Relaxed point defects in RbCu3Te2 (P-3m1)

Each is one defect in a periodic cell, named by the atoms that it adds and removes. Nearby atoms may have rearranged, and its site needn't be the most stable one. Unless it was free, the lattice is the bulk crystal's, which may come from another functional.

Ni in place of one Cu atom (Cu23NiRb8Te16, charge +1, atomic moments summing to 1.8 μB), relaxed in r2SCAN:
48
Lattice="-5.2946 -9.1706 0 -10.5893 0 0 0 0 -15.6844" pbc="T T T"
Cu -9.263 -6.871 -15.683
Cu -6.628 -6.873 -15.681
Cu -3.973 -2.293 -15.683
Cu -14.582 -6.967 -15.62
Cu -11.917 -6.945 -15.645
Te -7.942 -1.535 -13.762
Te -10.586 -6.104 -13.741
Te -5.316 -6.088 -13.731
Te -2.641 -1.529 -13.74
Rb -5.304 -9.155 -11.746
Rb -7.95 -4.573 -11.7
Rb -2.659 -4.583 -11.75
Rb -5.284 -0.002 -11.746
Te -13.235 -7.643 -9.787
Te -7.951 -7.649 -9.79
Te -10.606 -3.051 -9.786
Te -5.299 -3.054 -9.784
Cu -11.912 -6.878 -7.839
Cu -9.266 -6.88 -7.845
Cu -6.62 -6.882 -7.849
Cu -3.972 -6.879 -7.847
Cu -10.59 -4.585 -7.842
Cu -5.297 -4.586 -7.844
Cu -9.269 -2.291 -7.844
Cu -6.62 -2.292 -7.837
Cu -3.974 -2.291 -7.84
Cu -1.327 -2.291 -7.837
Cu -7.942 0 -7.841
Cu -2.65 -0.001 -7.842
Te -10.575 -6.116 -5.897
Te -5.297 -6.117 -5.903
Te -7.944 -1.528 -5.897
Te -2.65 -1.526 -5.896
Rb -13.241 -4.599 -3.986
Rb -7.934 -4.587 -3.931
Rb -5.292 -0.011 -3.933
Rb -0.02 -0.003 -3.947
Te -5.28 -3.078 -1.951
Te -13.255 -7.631 -1.927
Te -7.952 -7.641 -1.943
Te -10.605 -3.067 -1.947
Cu -6.613 -2.197 -0.067
Ni -13.246 -9.168 -0.002
Cu -10.595 -4.586 -0.002
Cu -5.299 -4.584 0.001
Cu -1.339 -2.302 -0.004
Cu -9.28 -2.223 -0.042
Cu -2.65 0 0.001

Ni in place of one Cu atom (Cu23NiRb8Te16, atomic moments summing to 1 μB), loosely relaxed in r2SCAN:
48
Lattice="-5.2946 -9.1706 0 -10.5893 0 0 0 0 -15.6844" pbc="T T T"
Cu -5.298 -4.613 -15.674
Cu -3.977 -2.325 -15.682
Cu -14.578 -6.978 -15.591
Cu -11.93 -6.987 -15.595
Te -7.931 -1.53 -13.828
Te -10.558 -6.104 -13.724
Te -5.347 -6.111 -13.712
Te -2.637 -1.547 -13.744
Rb -2.661 -4.605 -11.786
Rb -10.573 -0.017 -11.789
Rb -5.304 -0.014 -11.794
Rb -7.951 -4.518 -11.746
Te -7.949 -7.642 -9.858
Te -13.237 -7.657 -9.803
Te -10.631 -3.068 -9.776
Te -5.287 -3.055 -9.783
Cu -7.941 -9.165 -7.901
Cu -11.908 -6.892 -7.856
Cu -9.263 -6.882 -7.904
Cu -6.621 -6.884 -7.906
Cu -3.975 -6.886 -7.864
Cu -7.946 -0.006 -7.85
Cu -10.595 -4.594 -7.825
Cu -5.297 -4.591 -7.844
Cu -9.274 -2.299 -7.846
Cu -6.622 -2.298 -7.843
Cu -3.976 -2.28 -7.83
Cu -1.331 -2.289 -7.814
Te -10.545 -6.168 -5.913
Te -5.327 -6.154 -5.924
Te -7.945 -1.53 -5.901
Te -2.659 -1.455 -5.9
Rb -13.231 -4.593 -4.091
Rb -7.939 -4.589 -3.918
Rb -10.575 -0.018 -3.879
Rb -5.334 -0.039 -3.842
Te -10.644 -3.122 -1.974
Te -5.23 -3.148 -1.974
Te -7.958 -7.656 -1.949
Te -13.256 -7.549 -1.938
Cu -9.27 -2.221 -0.115
Cu -6.605 -2.226 -0.132
Ni -7.945 -0.007 -0.085
Cu -9.276 -6.898 0.001
Cu -6.622 -6.899 -0.001
Cu -10.604 -4.613 -0.007
Cu -11.922 -2.318 -0.014
Cu -2.656 -0.021 -0.007

Ni in place of one Cu atom (Cu53NiRb18Te36, charge -1), relaxed in r2SCAN:
108
Lattice="-15.8839 0 0 -7.9419 -13.7558 0 -7.9419 4.5853 15.6844" pbc="T T T"
Cu -14.561 -11.467 0.025
Cu -11.897 -11.464 0.022
Cu -19.863 -6.912 0.031
Cu -17.216 -6.891 0.006
Cu -9.268 -6.883 0.004
Cu -6.629 -6.912 0.045
Cu -5.299 -4.613 0.005
Cu -15.83 -4.543 0.043
Cu -10.648 -4.543 0.039
Cu -17.181 -2.284 0.024
Cu -9.301 -2.278 0.024
Cu -7.944 -0.016 0.002
Cu -2.65 -0.024 0.001
Cu -19.847 -11.661 0.181
Cu -22.509 -11.643 0.167
Te -15.888 -6.121 1.949
Te -10.593 -6.117 1.948
Te -13.228 -1.497 1.859
Te -18.445 -10.667 1.983
Te -13.226 -10.681 1.958
Te -8.033 -10.677 1.979
Te -5.293 -6.115 1.972
Te -7.927 -1.54 1.951
Te -2.668 -1.548 1.952
Rb -21.183 -9.22 3.845
Rb -13.239 -4.49 3.812
Rb -15.838 -0.006 3.818
Rb -10.633 0.004 3.825
Rb -18.524 -4.595 3.915
Rb -7.952 -4.589 3.908
Rb -5.299 0.011 3.905
Rb -15.856 -9.16 3.968
Rb -10.608 -9.158 3.966
Te -23.806 -7.661 5.901
Te -18.559 -7.671 5.897
Te -13.237 -7.565 5.873
Te -21.184 -3.065 5.887
Te -15.892 -3.058 5.893
Te -10.587 -3.056 5.895
Te -18.513 1.511 5.88
Te -13.233 1.533 5.935
Te -7.971 1.51 5.884
Cu -14.566 -11.459 7.811
Cu -11.914 -11.459 7.806
Cu -13.241 -9.155 7.772
Cu -25.139 -6.891 7.841
Cu -19.859 -6.888 7.849
Cu -17.221 -6.89 7.832
Cu -14.567 -6.874 7.839
Cu -11.91 -6.873 7.843
Cu -21.179 -4.589 7.842
Cu -15.896 -4.594 7.844
Cu -10.573 -4.594 7.847
Cu -19.861 -2.293 7.831
Cu -17.214 -2.292 7.838
Cu -14.564 -2.299 7.836
Cu -11.91 -2.3 7.84
Cu -9.262 -2.289 7.84
Cu -6.619 -2.295 7.834
Cu -18.536 0.002 7.839
Cu -7.942 0.001 7.841
Cu -17.208 2.287 7.838
Cu -9.265 2.287 7.846
Cu -23.819 -9.184 7.85
Cu -18.531 -9.184 7.853
Cu -22.497 -6.886 7.852
Cu -13.231 -0.007 7.865
Cu -14.557 2.29 7.884
Cu -11.903 2.289 7.885
Te -13.235 -10.664 9.738
Te -23.854 -10.704 9.807
Te -18.495 -10.696 9.816
Te -21.174 -6.115 9.797
Te -15.904 -6.142 9.786
Te -10.576 -6.138 9.792
Te -13.237 -1.558 9.79
Te -18.544 -1.528 9.782
Te -7.929 -1.523 9.786
Rb -15.867 -0.026 11.745
Rb -10.609 -0.021 11.75
Rb -21.181 -9.198 11.764
Rb -23.837 -4.588 11.789
Rb -18.525 -4.593 11.794
Rb -13.242 -4.635 11.8
Rb -21.181 0.056 11.802
Rb -26.52 -9.196 11.91
Rb -15.822 -9.188 11.914
Te -23.8 -7.653 13.745
Te -18.561 -7.669 13.738
Te -21.187 -3.052 13.733
Te -23.902 1.478 13.717
Te -18.456 1.476 13.711
Te -13.244 1.497 13.737
Te -29.117 -7.588 13.801
Te -26.495 -3.069 13.752
Te -15.874 -3.07 13.756
Cu -22.507 2.447 15.533
Cu -19.848 2.448 15.527
Ni -29.127 -9.175 15.627
Cu -25.174 -6.92 15.673
Cu -17.178 -6.932 15.661
Cu -26.541 -4.659 15.65
Cu -15.829 -4.656 15.656
Cu -21.176 -4.583 15.681
Cu -22.508 -2.286 15.681
Cu -19.859 -2.28 15.678
Cu -14.576 2.258 15.679
Cu -11.904 2.255 15.676
